Relaxed surfaces of NaLi2Rh4In3F24 (R-3)

Miller indices refer to the conventional cell with roughly a = 5.1 Å, c = 56.7 Å. A slab's termination, or an adsorbate's site, needn't be the most stable one. Unless it was free, the lattice is the bulk crystal's, which may come from another functional.

A (01-18) slab (72 F, 9 In, 6 Li, 3 Na and 12 Rh atoms), relaxed in r2SCAN:
102
Lattice="5.129 0 0 0 22.1319 0 0 0 26.3627" pbc="T T F"
F 3.2 5.276 7.565
F 3.367 21.704 7.795
Li 2.403 3.565 7.972
F 4.023 15.713 8.214
F 4.108 18.645 8.382
F 0.92 10.11 8.551
F 1.882 1.803 8.666
F 1.036 4.654 8.707
F 1.625 7.432 8.714
F 1.279 12.974 8.67
F 0.856 21.206 8.93
F 1.441 15.804 9.033
Na 5.098 2.858 9.249
Rh 5.113 8.43 9.248
F 1.584 18.585 9.198
Rh 2.525 5.76 9.329
Rh 2.558 0.037 9.414
In 2.33 11.35 9.393
F 3.924 12.631 9.382
F 3.481 9.65 9.499
In 5.095 14.449 9.474
In 2.992 17.093 9.563
F 3.277 3.977 9.776
Rh 0.001 19.582 9.803
F 4.176 6.8 9.902
F 4.095 1.106 10.015
F 3.436 20.587 10.293
F 3.689 15.356 10.668
F 4.483 17.996 10.724
Li 2.456 2.651 10.913
F 1.727 0.748 11.124
F 1.74 6.031 11.15
F 0.631 8.887 11.095
F 0.734 3.288 11.268
F 1.701 11.584 11.289
F 0.832 14.185 11.371
F 1.981 17.249 11.517
F 0.913 20.136 11.494
Li 5.084 0.922 11.624
F 3.572 2.47 12.377
F 4.183 5.228 12.458
F 3.323 7.903 12.532
F 4.137 10.682 12.46
F 3.571 13.53 12.712
F 3.451 19.187 12.821
F 4.407 21.809 12.849
Rh 2.496 6.14 13
F 4.323 16.519 12.953
Rh 5.074 3.541 13.052
In 5.052 8.9 13.109
Na 2.564 0.737 13.181
In 2.564 11.803 13.181
In 0.077 14.705 13.253
Rh 0.055 20.065 13.311
F 0.806 7.086 13.41
Rh 2.633 17.465 13.363
F 0.722 1.796 13.514
F 1.678 4.418 13.542
F 1.558 10.076 13.651
F 1.806 15.703 13.831
F 0.992 12.923 13.903
F 0.946 18.377 13.904
F 1.557 21.135 13.986
Li 0.045 0.551 14.739
F 3.148 6.356 14.846
F 4.216 3.469 14.868
F 4.297 9.42 14.992
F 3.428 12.022 15.074
F 4.395 20.317 15.095
F 3.402 0.726 15.239
F 3.389 17.574 15.213
F 4.498 14.718 15.268
Li 2.673 20.955 15.45
F 0.646 5.61 15.639
F 1.44 8.249 15.695
F 1.693 3.018 16.07
F 1.034 0.367 16.347
F 0.953 16.805 16.46
Rh 5.128 4.023 16.559
F 1.852 19.628 16.587
In 2.137 6.512 16.8
Rh 2.571 1.437 16.949
In 0.034 9.156 16.889
F 1.648 13.955 16.863
F 1.205 10.974 16.981
In 2.799 12.255 16.97
Rh 2.604 17.845 17.033
Rh 0.016 15.175 17.114
Na 0.031 20.748 17.113
F 3.545 5.02 17.165
F 3.688 7.801 17.329
F 4.273 2.399 17.433
F 3.504 16.173 17.649
F 3.85 10.632 17.693
F 4.093 18.951 17.655
F 3.247 21.802 17.696
F 4.209 13.495 17.811
F 1.021 4.961 17.98
F 1.106 7.893 18.149
Li 2.726 20.04 18.391
F 1.762 1.902 18.568
F 1.929 18.33 18.797

A (11-23) slab (96 F, 12 In, 8 Li, 4 Na and 16 Rh atoms), relaxed in r2SCAN with the first 57 atoms held:
136
Lattice="8.8837 0 0 -1.4806 18.8705 0 0 0 26.7324" pbc="T T F"
F 2.823 16.429 11.215
F 3.009 4.446 11.269
Rh 4.442 12.992 11.481
F 1.51 2.153 11.707
F 7.378 2.154 11.7
F -0.003 9.347 11.736
F 4.438 2.147 11.75
Rh 1.481 15.097 11.769
F 2.871 9.325 11.897
F 6.016 9.325 11.891
Li 4.442 16.945 12.023
Na 7.403 17.476 12.096
Li 1.481 18.007 12.169
F 1.387 6.757 12.3
F 4.532 6.758 12.295
Rh 5.922 0.986 12.422
F 2.965 13.935 12.441
F 7.406 6.736 12.456
F 0.025 13.928 12.491
F 5.893 13.929 12.484
Rh 2.961 3.09 12.711
F 4.394 11.636 12.923
In 0 5.395 13.027
F 7.511 11.622 13.025
F 3.099 18.524 12.977
F 5.746 18.514 13.043
F 1.421 11.611 13.108
F 0.039 18.482 13.28
In 5.922 7.867 13.366
F 1.442 16.122 13.453
F 1.54 4.123 13.625
F 4.334 4.112 13.707
In 2.961 10.339 13.705
F 4.618 16.09 13.689
F 7.451 4.097 13.809
F 7.265 16.081 13.756
Rh 0 12.644 14.021
F 2.936 1.806 14.241
F 5.952 1.805 14.248
F -0.004 1.799 14.291
F 4.439 8.998 14.277
Rh 5.922 14.748 14.31
F 1.575 8.977 14.432
F 7.312 8.976 14.438
Li 0 16.597 14.564
Na 2.961 17.128 14.637
Li 5.922 17.659 14.709
F 0.091 6.409 14.835
F 5.829 6.408 14.841
Rh 1.481 0.637 14.963
F 2.965 6.387 14.996
F 1.451 13.581 15.025
F 4.467 13.58 15.032
F 7.407 13.587 14.982
Rh 7.403 2.742 15.252
F -0.048 11.288 15.464
F -1.343 18.175 15.517
F 3.133 11.319 7.54
F 0.775 13.015 7.697
F 6.797 14.147 8.038
F 1.62 0.309 8.234
F 0.191 15.699 8.244
F 4.361 16.306 8.32
Li -0.395 17.41 8.253
In 7.482 7.205 8.52
F 6.796 17.136 8.531
F 7.533 4.875 8.702
In 1.839 11.716 8.923
F 6.518 2.146 9.042
Rh -0.333 14.014 9.01
F 0.248 2.629 9.271
F 5.576 6.839 9.344
Rh 5.88 15.576 9.275
F 1.433 9.733 9.391
Na 2.947 17.597 9.36
F 7.35 9.269 9.452
Li 7.25 0.466 9.558
F 0.241 7.046 9.757
Rh 1.557 1.27 9.932
F 2.945 7.008 9.9
F -0.256 11.983 9.862
F 1.409 14.03 10.016
F 4.542 14.229 9.953
Rh 7.506 3.445 10.1
F 0.072 0.193 10.427
F 7.409 14.866 10.351
F 2.923 0.01 10.495
In 4.413 5.748 10.581
F 3.048 11.894 10.56
F 5.905 11.966 10.562
F 5.812 0.081 10.673
F 5.589 16.793 10.741
F 5.848 4.319 10.821
In 1.505 8.222 10.862
F -0.163 4.638 11.133
In 7.394 10.631 11.093
F 0.266 16.513 11.202
F 3.011 11.318 15.517
F 1.196 18.078 15.522
In 4.428 5.089 15.686
F 5.767 11.208 15.657
In 1.494 7.538 16.003
F 6.023 15.666 16.016
F 4.748 17.781 15.982
F 5.933 3.702 16.126
F -0.063 3.741 16.207
F 2.899 15.606 16.222
In 7.406 9.999 16.272
F 0.066 15.723 16.253
F 4.412 0.805 16.393
Rh 4.373 12.289 16.571
F -0.272 8.402 16.741
F 1.459 1.486 16.782
F 7.283 1.491 16.761
Rh 1.472 14.503 16.807
F 3.098 3.453 16.911
F 2.759 8.662 16.965
Li 4.566 16.047 17.109
F 1.462 5.877 17.323
Rh 5.966 0.152 17.449
F 4.387 5.762 17.503
F 2.904 13.286 17.492
F 5.582 13.376 17.474
Na -0.803 17.575 17.595
Rh 3.201 1.555 17.758
In 1.132 3.976 17.908
F 4.229 11.047 17.904
F 7.238 10.667 18.07
F 3.623 17.413 18.197
F 6.047 18.28 18.327
F 1.442 15.471 18.501
F 1.236 18.659 18.492
F 4.995 1.486 18.704
Li 2.066 17.113 18.95
F 2.078 2.477 19.074
F -0.253 4.089 19.241

A (01-15) slab (72 F, 9 In, 6 Li, 3 Na and 12 Rh atoms), relaxed in r2SCAN with the first 43 atoms held:
102
Lattice="5.129 0 0 2.5645 20.1078 0 0 0 28.5228" pbc="T T F"
Rh 2.564 14.71 11.704
F 1.834 10.805 11.899
F 3.313 3.306 11.969
F 4.262 15.705 12.067
Na 5.129 11.931 12.196
F 5.996 8.157 12.326
F 4.381 0.449 12.424
F 3.295 13.058 12.494
Rh 2.564 9.153 12.689
F 1.613 5.548 12.906
F 5.894 17.773 12.853
F 4.093 10.296 13.183
Rh 5.129 6.632 13.283
F 0.911 2.728 13.427
F 6.87 15.148 13.475
F 3.439 7.632 13.652
In 2.564 3.925 13.803
Li 2.564 11.884 13.77
F 4.224 19.976 13.891
F 4.281 5.061 14.137
F 5.927 12.397 14.163
In 5.129 1.06 14.261
F 1.767 9.83 14.359
F 3.413 17.166 14.385
F 3.47 2.251 14.632
In 5.129 18.302 14.719
Li 5.129 10.343 14.752
F 4.255 14.595 14.871
F 5.953 7.079 15.048
F 6.783 19.498 15.096
Rh 2.564 15.594 15.24
F 3.601 11.931 15.34
F 6.08 16.679 15.617
F 1.8 4.454 15.67
Rh 5.129 13.074 15.834
F 4.399 9.169 16.028
F 0.748 1.67 16.099
F 6.827 14.07 16.197
Na 2.564 10.296 16.326
F 3.431 6.522 16.456
F 5.859 11.422 16.624
F 4.381 18.921 16.553
Rh 5.129 7.517 16.819
F 4.134 11.692 7.64
Na 2.547 13.31 7.802
F 5.743 14.148 7.96
F 1.44 6.826 8.166
F 3.329 9.307 8.298
F 1.387 3.904 8.561
Rh 4.987 10.385 8.723
F 4.076 6.854 8.941
F 6.579 11.471 8.975
F 3.874 4.163 9.238
Rh 2.493 7.893 9.441
Li 5.017 14.686 9.401
F 4.459 16.521 9.424
In 5.442 5.442 9.634
F 3.916 1.418 9.662
F 5.965 8.961 9.808
F 3.287 13.992 10.004
In 2.473 2.934 10.073
F 5.998 18.72 10.071
F 1.443 1.064 10.277
F 4.212 11.203 10.254
Li 2.441 12.022 10.489
F 1.882 6.435 10.569
In 7.51 19.984 10.567
F 6.798 16.213 10.751
F 0.882 3.86 10.989
F 3.455 8.709 10.973
Rh 5.118 17.199 11.085
F 6.166 13.604 11.198
F 3.498 18.409 11.272
F 4.462 6.071 11.519
F 3.21 16.161 17.026
F 4.182 3.843 17.292
Rh 2.546 5.032 17.439
F 1.578 8.572 17.382
F 6.816 18.417 17.534
F 4.227 13.505 17.566
F 0.863 6.006 17.773
In 5.291 2.234 17.941
F 5.749 15.861 17.964
Li 5.229 10.211 18.112
F 3.646 1.087 18.259
F 3.462 10.836 18.403
In 5.199 19.306 18.442
F 1.658 3.526 18.455
F 4.415 8.233 18.512
Li 2.704 7.616 18.659
F 6.829 13.401 18.67
F 1.185 0.713 18.872
In 2.231 16.823 18.871
F 3.119 5.824 19.105
Rh 5.158 14.391 19.088
F 3.807 18.082 19.301
F 6.203 10.84 19.552
F 3.56 15.396 19.606
Rh 2.636 11.983 19.725
F 6.294 18.363 19.959
F 4.341 12.956 20.208
F 6.209 15.468 20.361

A (01-15) slab (72 F, 9 In, 6 Li, 3 Na and 12 Rh atoms), relaxed in r2SCAN with the first 37 atoms held:
102
Lattice="5.129 0 0 2.5645 20.1078 0 0 0 27.0451" pbc="T T F"
F 0.951 1.477 11.323
F 4.364 9.36 11.375
Rh 2.564 17.98 11.54
F 1.834 14.075 11.734
F 3.313 6.576 11.805
F 4.262 18.976 11.903
Na 5.129 15.202 12.032
F 5.996 11.428 12.161
F 4.381 3.719 12.259
F 3.295 16.328 12.33
Rh 2.564 12.423 12.524
F 3.329 0.936 12.689
F 1.613 8.819 12.741
F 4.093 13.567 13.019
Rh 5.129 9.903 13.119
F 0.911 5.999 13.263
F 6.87 18.419 13.31
F 3.439 10.902 13.488
In 2.564 7.195 13.639
Li 2.564 15.155 13.606
F 1.659 3.139 13.726
F 4.281 8.331 13.973
F 5.927 15.668 13.999
In 5.129 4.33 14.097
F 0.848 0.329 14.221
F 1.767 13.101 14.195
F 3.47 5.522 14.468
In 2.564 1.465 14.555
Li 5.129 13.613 14.588
F 4.255 17.866 14.706
F 4.218 2.661 14.931
F 5.953 10.35 14.884
Rh 2.564 18.865 15.075
F 3.601 15.202 15.175
F 1.8 7.724 15.505
F 6.08 19.949 15.453
Rh 5.129 16.345 15.67
F 7.442 18.927 6.686
F 3.891 1.275 7.531
F 3.984 15.211 7.609
Na 2.587 16.919 7.552
Rh 6.05 19.607 7.818
F 6.24 10.09 8.011
F 3.129 12.672 8.146
F 5.628 17.704 8.113
Rh 4.798 13.747 8.581
F 3.757 10.107 8.653
F 6.323 14.985 8.876
F 1.5 4.115 9.009
F 3.591 7.379 9.143
F 4.571 20.073 9.119
Rh 2.248 11.199 9.243
Li 5.043 16.634 9.438
In 5.096 8.813 9.499
F 4.187 4.658 9.55
F 5.745 12.304 9.647
F 0.979 7.027 9.74
F 3.269 17.27 9.817
In 2.539 5.723 10.047
F 4.124 14.647 10.133
F 3.587 1.996 10.193
F 1.65 9.72 10.353
Li 2.353 15.27 10.374
In 5.349 3.223 10.466
F 6.855 19.511 10.574
F 3.328 11.979 10.718
Rh 2.613 0.419 10.946
F 6.161 16.817 11.01
F 1.666 4.419 11.419
F 4.305 12.429 15.722
F 0.774 4.966 15.937
F 6.811 17.371 16.049
F 3.3 9.826 16.293
F 1.947 1.966 16.522
Rh 5.023 10.847 16.597
F 5.879 14.799 16.575
Na 2.693 13.63 16.658
F 3.445 19.489 16.746
F 3.504 4.338 16.764
F 1.527 11.77 16.984
F 4.001 7.264 17.147
Rh 2.36 8.39 17.305
F 4.352 17.061 17.359
F 5.77 9.296 17.531
In 4.954 5.547 17.715
In 2.713 3.058 18.158
F 1.416 6.822 18.186
F 4.291 11.509 18.242
F 4.374 1.799 18.293
In 0.346 0.095 18.555
F 1.004 4.058 18.585
F 6.189 19.277 18.601
Li 2.488 11.663 18.679
F 6.901 16.449 18.678
Li 6.134 14.676 18.831
F 2.216 13.431 18.85
F 2.844 9.142 18.977
Rh 5.319 17.444 19.012
F 1.782 1.423 19.212
F 3.715 4.601 19.215
F 4.666 15.747 19.594
F 3.705 18.636 19.595

A (11-26) slab (120 F, 15 In, 10 Li, 5 Na and 20 Rh atoms), relaxed in r2SCAN with the first 57 atoms held:
170
Lattice="8.8837 0 0 2.9612 19.3862 0 0 0 27.1438" pbc="T T F"
F 2.965 3.263 11.385
F 7.265 13.036 11.426
F 4.618 13.054 11.361
In 4.442 1.859 11.776
Rh 5.922 11.642 11.801
F 5.982 0.519 12.202
F 8.776 0.498 12.282
F 7.407 10.402 12.314
Li 8.884 13.442 12.294
F 3.009 0.47 12.382
In 1.481 4.265 12.436
F 4.467 10.389 12.363
F 10.335 10.391 12.356
Na 2.961 13.958 12.436
F 8.836 8.06 12.491
F 4.471 17.526 12.516
F 10.339 17.528 12.509
F 3.069 8.033 12.59
Li 5.922 14.475 12.578
F 7.399 17.514 12.558
F 5.863 8.011 12.67
In 7.403 6.672 13.096
Rh 8.884 16.275 13.072
F 7.541 14.881 13.447
F 8.88 5.267 13.487
F 10.188 14.863 13.512
F 2.871 5.224 13.644
F 6.016 5.226 13.638
F 5.884 12.438 13.604
Rh 5.922 18.323 13.634
F 1.387 2.626 13.707
F 4.532 2.628 13.701
Rh 4.442 8.915 13.712
F 4.481 14.8 13.742
F 9.06 12.375 13.834
F 7.406 2.585 13.858
F 2.823 12.357 13.899
In 8.884 1.18 14.249
Rh 10.364 10.963 14.274
F 4.502 19.227 14.675
F 2.965 9.724 14.788
F 5.893 9.712 14.829
F 8.909 9.71 14.836
Li 4.442 12.763 14.767
F 7.295 19.205 14.755
In 5.922 3.587 14.909
Na 7.403 13.28 14.909
F 10.412 19.178 14.855
F 4.394 7.382 14.964
F 2.957 16.836 15.031
F 5.897 16.849 14.982
F 8.913 16.847 14.989
F 1.421 7.333 15.144
F 7.511 7.354 15.063
Li 10.364 13.797 15.051
Rh 4.442 15.596 15.545
In 2.961 5.993 15.569
F 8.485 7.881 6.619
F 4.944 18.643 7.346
F 2.949 1.799 7.393
Na 2.927 15.135 7.543
F 4.569 11.453 7.659
F 10.618 11.629 7.686
F 7.616 19.232 7.695
F 7.444 0.231 7.824
F 0.706 3.419 7.864
F 6.1 9.135 8.004
Li 5.918 16.236 8.002
F 5.853 14.429 8.078
Rh 9.06 17.991 8.187
In 7.61 7.672 8.316
F 7.765 16.556 8.271
F 3.356 8.792 8.443
F 6.068 6.281 8.481
F 10.383 16.558 8.482
Rh 2.944 0.335 8.566
In 8.365 1.94 8.611
Li 4.919 12.998 8.598
F 6.924 3.468 8.718
F 2.633 6.501 8.7
F 4.252 16.392 8.732
F 8.845 5.992 8.848
Rh 4.661 10.08 9.002
F 3.124 13.526 8.982
F 9.429 13.782 9.004
F 3.753 4.193 9.071
In 1.684 4.773 9.118
F 1.222 1.074 9.309
Rh 10.592 12.264 9.441
Na 7.394 14.541 9.669
F 4.179 1.36 9.818
F 6.019 11.276 9.836
In 5.688 4.811 9.857
F 9.028 11.083 9.93
F 5.887 18.188 9.933
F 3.106 10.907 9.988
Li 10.312 15.303 10.043
F 7.584 8.618 10.141
F 8.929 18.205 10.12
F 2.933 18.263 10.124
F 7.35 1.326 10.245
F 1.336 8.608 10.192
In 3.129 7.635 10.428
F 4.875 8.707 10.417
F 9.439 3.658 10.576
Rh 4.402 16.97 10.583
F 4.417 6.06 10.908
F 5.786 15.639 10.98
F 2.979 15.703 11.033
F 1.782 5.859 11.068
F 7.138 5.788 11.164
Rh 10.359 19.005 11.218
F 5.781 3.35 11.286
Rh 8.896 9.601 11.257
F 10.365 13.04 11.255
F 8.865 15.499 11.258
F 5.734 14.204 15.919
F 4.434 4.565 15.962
F 10.421 11.768 16.035
F 3.108 14.235 16.022
Rh 10.34 17.649 16.088
F 9.039 2.01 16.19
F 7.327 4.39 16.184
F 1.518 4.623 16.185
Rh 8.892 8.261 16.187
F 5.651 1.993 16.276
F 4.608 11.712 16.336
F 9.035 14.191 16.276
F 7.366 11.603 16.465
In 4.316 0.439 16.739
F 2.936 1.946 16.749
Rh 5.918 10.351 16.742
F 6.016 6.737 16.87
F 7.395 16.624 16.912
F 5.436 18.682 17.034
F 4.337 9.154 17.06
F 9.042 18.749 17.06
F 2.85 18.504 17.218
F 1.497 8.925 17.307
F 7.406 9.048 17.272
F 10.098 16.303 17.545
In 1.328 3.054 17.583
F 3.343 6.582 17.559
F 8.842 6.777 17.561
F 4.782 16.005 17.565
Na 2.306 12.901 17.824
Li 5.279 13.953 17.766
In 7.287 5.5 17.91
Rh 8.425 15.165 17.86
Li 8.202 12.213 18.139
Rh 4.865 7.661 18.187
F 7.038 13.825 18.168
Rh 6.182 17.337 18.251
F 8.473 4.006 18.557
F 5.979 10.926 18.619
F 9.703 11.195 18.676
F 7.251 18.953 18.709
F 9.427 13.828 18.811
F 0.822 1.435 18.89
F 2.527 3.887 18.868
Rh 2.201 9.86 18.919
F 4.151 13.238 18.864
In 3.143 18.936 19.168
F 5.855 6.162 19.268
F 3.597 8.495 19.44
F 7.38 16.139 19.357
Li 4.615 11.744 19.607
F 4.859 17.964 19.644
F 3.09 10.923 20.239
F 10.619 18.743 20.448

A (01-18) slab (72 F, 9 In, 6 Li, 3 Na and 12 Rh atoms), relaxed in r2SCAN:
102
Lattice="5.129 0 0 0 22.1319 0 0 0 26.1635" pbc="T T F"
F 1.926 8.425 7.331
F 0.782 21.876 7.572
F 0.696 16.24 7.678
Li 4.991 20.231 7.881
F 1.369 13.223 8.235
F 4.403 18.508 8.501
F 3.706 4.572 8.645
F 4.385 7.444 8.634
F 4.398 1.951 8.703
F 3.942 10.463 8.697
F 3.7 21.349 8.685
F 3.297 15.839 8.807
F 3.981 13.257 8.998
In 2.76 8.743 9.061
Na 2.565 19.554 9.178
Rh 0.098 0.261 9.322
Rh 2.756 2.894 9.287
Rh 5.032 16.758 9.291
In 0.108 5.778 9.386
In 0.221 11.803 9.437
F 1.087 3.983 9.583
F 1.803 6.845 9.71
F 1.261 10.05 9.716
Rh 2.411 14.21 9.657
F 0.767 20.595 9.789
F 1.794 1.247 9.883
F 1.468 17.801 9.896
F 0.726 15.172 10.2
F 1.764 12.629 10.586
Li 5.046 19.321 10.888
F 4.242 17.481 11.019
F 4.403 0.576 11.129
F 3.326 8.847 11.094
F 3.307 3.298 11.154
F 4.342 6.004 11.2
F 3.334 19.999 11.2
F 4.419 11.743 11.348
F 3.372 14.714 11.33
Li 2.464 17.565 11.494
F 1.07 19.105 12.323
F 1.7 21.888 12.414
F 0.848 2.41 12.513
F 1.634 5.181 12.497
F 0.933 8.063 12.482
F 1.611 10.972 12.632
F 0.803 13.705 12.702
F 1.801 16.322 12.717
Rh 0.019 0.66 12.971
In 2.587 9.207 13.011
Rh 2.573 20.182 12.994
In 0 6.311 13.082
Na 0 17.377 13.082
In 2.542 3.416 13.152
Rh 5.11 11.963 13.192
Rh 2.556 14.573 13.169
F 3.328 18.433 13.447
F 3.518 1.651 13.532
F 4.326 21.05 13.462
F 4.196 4.56 13.681
F 3.495 7.442 13.667
F 4.281 10.213 13.651
F 3.429 12.867 13.75
F 4.059 15.65 13.841
Li 2.665 17.19 14.67
F 0.71 0.88 14.816
F 1.757 20.041 14.833
F 0.787 6.619 14.964
F 1.822 9.325 15.009
F 0.726 12.047 15.034
F 1.795 14.756 14.964
F 1.803 3.776 15.069
F 0.887 17.274 15.144
Li 0.083 15.433 15.276
F 3.365 22.126 15.577
F 4.403 19.583 15.963
F 3.335 11.376 16.281
F 3.661 16.954 16.268
F 3.868 2.573 16.448
F 4.362 14.159 16.375
F 3.326 5.778 16.454
Rh 2.718 20.544 16.506
F 4.042 8.64 16.581
In 4.908 0.82 16.727
In 5.021 6.845 16.778
Rh 5.031 12.362 16.842
Rh 2.373 9.729 16.877
Rh 0.097 17.997 16.872
Na 2.564 15.201 16.986
In 2.369 3.88 17.102
F 1.148 21.498 17.166
F 1.832 18.916 17.357
F 1.187 2.16 17.466
F 0.744 5.179 17.53
F 1.423 8.051 17.519
F 0.731 10.672 17.461
F 1.429 13.405 17.478
F 0.726 16.247 17.663
F 3.76 21.532 17.929
Li 0.138 14.524 18.282
F 4.433 18.515 18.485
F 4.347 12.879 18.592
F 3.203 4.198 18.832

A (2-1-16) slab (120 F, 15 In, 10 Li, 5 Na and 20 Rh atoms), relaxed in r2SCAN with the first 57 atoms held:
170
Lattice="8.8837 0 0 2.9612 19.3862 0 0 0 27.105" pbc="T T F"
Rh 8.884 10.95 11.544
Rh 7.403 0.973 11.622
F 5.982 2.281 12.056
F 8.776 2.303 12.136
F 4.467 12.208 12.105
F 7.407 12.195 12.056
F 10.335 12.207 12.098
F 5.884 14.604 12.126
F 3.009 2.331 12.236
In 2.961 8.707 12.159
Rh 4.442 18.31 12.184
F 1.387 4.861 12.276
F 4.532 4.859 12.27
F 7.406 4.903 12.427
F 2.823 14.685 12.421
F 9.06 14.667 12.356
Li 10.364 16.511 12.678
In 5.922 6.301 12.819
Na 7.403 15.994 12.819
Li 4.442 15.477 12.961
F 4.439 7.699 13.212
F 3.099 17.303 13.218
F 5.746 17.321 13.283
F 1.575 7.74 13.363
F 7.312 7.742 13.369
F 8.836 10.271 13.403
F 1.51 0.395 13.541
F 7.378 0.393 13.534
In 8.884 3.894 13.48
F 3.069 10.298 13.503
Rh 10.364 13.677 13.455
F 8.923 17.384 13.513
F 4.438 0.406 13.582
F 5.863 10.32 13.583
Rh 4.442 11.629 14.017
Rh 2.961 1.651 14.095
F 1.54 2.96 14.529
F 2.965 12.874 14.529
F 4.334 2.982 14.609
In 7.403 9.386 14.632
F 5.893 12.885 14.571
F 8.909 12.887 14.578
F 10.325 15.282 14.599
F 7.451 3.009 14.709
F 5.829 5.539 14.749
F 8.974 5.538 14.743
Rh 8.884 18.989 14.657
F 4.618 15.345 14.829
F 2.965 5.581 14.9
F 7.265 15.363 14.894
Li 5.922 17.189 15.151
In 1.481 6.979 15.292
Na 2.961 16.672 15.292
Li 8.884 16.155 15.434
F 8.88 8.377 15.685
F 7.541 17.981 15.691
F 10.188 17.999 15.756
F 4.556 4.393 6.548
F 9.541 12.164 7.125
F 5.962 14.568 7.373
F 7.528 3.482 7.497
In 5.938 4.756 7.82
F 3.687 12.007 7.847
Na 7.655 13.219 7.769
Li 10.559 15.361 7.85
Li 5.175 16.142 7.927
Li 4.46 13.824 7.965
F 3.441 15.395 7.97
F 6.647 6.587 8.094
F 8.292 9.11 8.153
F 1.111 4.544 8.367
F 5.097 17.979 8.368
F 5.428 9.195 8.454
F 9.011 16.069 8.514
F 2.414 9.975 8.594
Rh 10.655 11.912 8.691
F 10.41 18.434 8.708
F 7.677 18.543 8.667
F 1.405 1.377 8.916
In 8.926 2.844 8.912
F 10.28 13.838 9.005
Rh 3.064 0.113 9.096
Rh 4.21 10.574 9.265
In 7.118 8.272 9.454
F 4.16 1.763 9.578
F 7.453 1.685 9.738
F 5.774 4.138 9.728
F 8.958 11.609 9.663
Rh 9.03 17.61 9.734
F 5.941 11.421 9.764
F 4.61 13.821 9.837
F 7.334 13.801 9.875
F 2.99 4.323 10.049
F 8.774 6.972 10.036
F 2.991 11.741 10.241
Na 3.07 15.238 10.232
In 1.339 5.58 10.307
F 8.6 4.206 10.374
Li 8.649 14.954 10.383
F 7.674 16.58 10.733
F 2.669 7.083 10.808
F 6.079 7.067 10.838
F 4.418 9.372 10.82
F 10.301 16.564 10.789
Rh 5.945 13.008 10.99
F 4.405 16.765 11.042
In 4.427 3.189 11.051
F 7.528 9.577 11.057
F 10.301 9.62 11.135
F 8.962 19.074 11.096
F 2.986 19.163 11.108
F 5.847 19.207 11.074
F 5.857 8.13 15.509
F 7.516 11.194 15.745
F 4.46 18.1 15.752
In 4.459 4.551 15.948
F 4.298 10.853 15.888
Rh 5.946 14.355 15.926
F 2.913 1.031 15.982
F 8.878 1.114 15.965
F 2.818 8.393 15.961
F 10.283 10.969 16.01
F 5.992 1.104 16.1
Rh 8.951 12.369 16.445
Rh 7.491 2.373 16.548
Rh 1.403 0.158 17.033
F 6.087 3.733 16.97
F 8.863 3.736 17.003
F 4.638 13.311 17.031
F 10.515 13.437 16.991
F 7.495 13.637 16.982
F 3.06 3.458 17.074
F 7.08 9.367 17.107
F 5.999 15.882 17.141
In 2.828 10.043 17.192
F 3.254 15.755 17.224
F 4.582 6.109 17.343
F 1.362 6.346 17.28
F 9.329 15.981 17.34
F 7.438 6.346 17.487
In 5.892 7.696 17.547
Li 10.276 17.756 17.929
Li 4.44 16.921 18.001
F 5.567 18.377 18.007
F 3.064 18.519 18.015
F 4.303 8.861 18.154
Rh 10.704 14.946 18.31
F 1.195 1.663 18.387
In 8.967 5.212 18.43
F 9.91 9.444 18.359
F 8.915 11.855 18.39
F 7.478 1.858 18.459
F 9.023 18.909 18.475
F 3.284 11.414 18.622
Rh 5.593 1.348 18.745
Na 7.572 15.449 18.736
In 7.938 10.139 18.762
F 3.705 0.927 18.852
Rh 2.832 2.646 18.857
Rh 4.724 12.817 18.94
F 6.252 11.37 19.016
F 4.726 3.222 19.176
F 1.822 4.338 19.207
F 6.949 8.464 19.398
F 3.225 14.023 19.381
F 9.284 14.278 19.427
F 10.877 16.518 19.386
F 5.965 14.154 19.49
F 8.171 5.559 20.149
F 5.737 1.254 20.593
